Relaxed surfaces of TaSi2 (P6422)

Miller indices refer to the conventional cell with roughly a = 4.8 Å, c = 6.6 Å. A slab's termination, or an adsorbate's site, needn't be the most stable one. Unless it was free, the lattice is the bulk crystal's, which may come from another functional.

A (10-11) slab with F added as an adsorbate (FSi36Ta18), relaxed in r2SCAN with the first 28 atoms held:
55
Lattice="2.3893 7.7542 0 -9.5574 0 0 0 0 25.458" pbc="T T F"
Si -6.028 2.45 6.372
Si -1.249 2.45 6.372
Si -7.173 0.263 6.89
Si -2.395 0.263 6.89
Ta -8.443 2.604 7.444
Ta -3.665 2.604 7.444
Si -3.486 5.171 7.42
Si 1.293 5.171 7.42
Ta -7.164 7.431 7.991
Ta -2.386 7.431 7.991
Ta -5.933 4.408 8.56
Ta -1.154 4.408 8.56
Si -6.068 1.817 8.679
Si -1.289 1.817 8.679
Si -4.783 6.668 9.015
Si -0.004 6.668 9.015
Si -8.301 1.145 9.69
Si -3.522 1.145 9.69
Si -8.291 3.705 9.757
Si -3.512 3.705 9.757
Si -7.15 5.877 10.335
Si -2.371 5.877 10.335
Ta -5.979 0.365 10.882
Ta -1.2 0.365 10.882
Si -6.022 3.002 10.889
Si -1.243 3.002 10.889
Ta -4.768 5.185 11.479
Ta 0.01 5.185 11.479
Ta -8.366 2.255 12.079
Ta -3.591 2.264 12.078
Si -6.023 7.367 12.063
Si -1.242 7.372 12.064
Si -7.146 4.493 12.627
Si -2.372 4.499 12.623
Si -3.517 6.663 13.206
Si 1.265 6.669 13.196
Si -5.911 1.468 13.268
Si -1.136 1.474 13.255
Si -0.011 3.707 13.941
Si -4.781 3.701 13.986
Si -3.662 0.782 14.241
Si -8.458 0.785 14.266
Ta -5.925 5.957 14.407
Ta -1.15 5.961 14.399
Ta -7.181 2.925 14.942
Ta -2.379 2.92 14.973
Ta -6.046 0.027 15.501
Ta -1.26 0.025 15.502
Si 1.296 5.195 15.537
Si -3.463 5.191 15.552
Si -0.011 2.375 16.063
Si -4.837 2.396 16.207
Si -3.629 0.211 16.545
Si -8.4 0.205 16.58
F -4.898 2.996 17.709
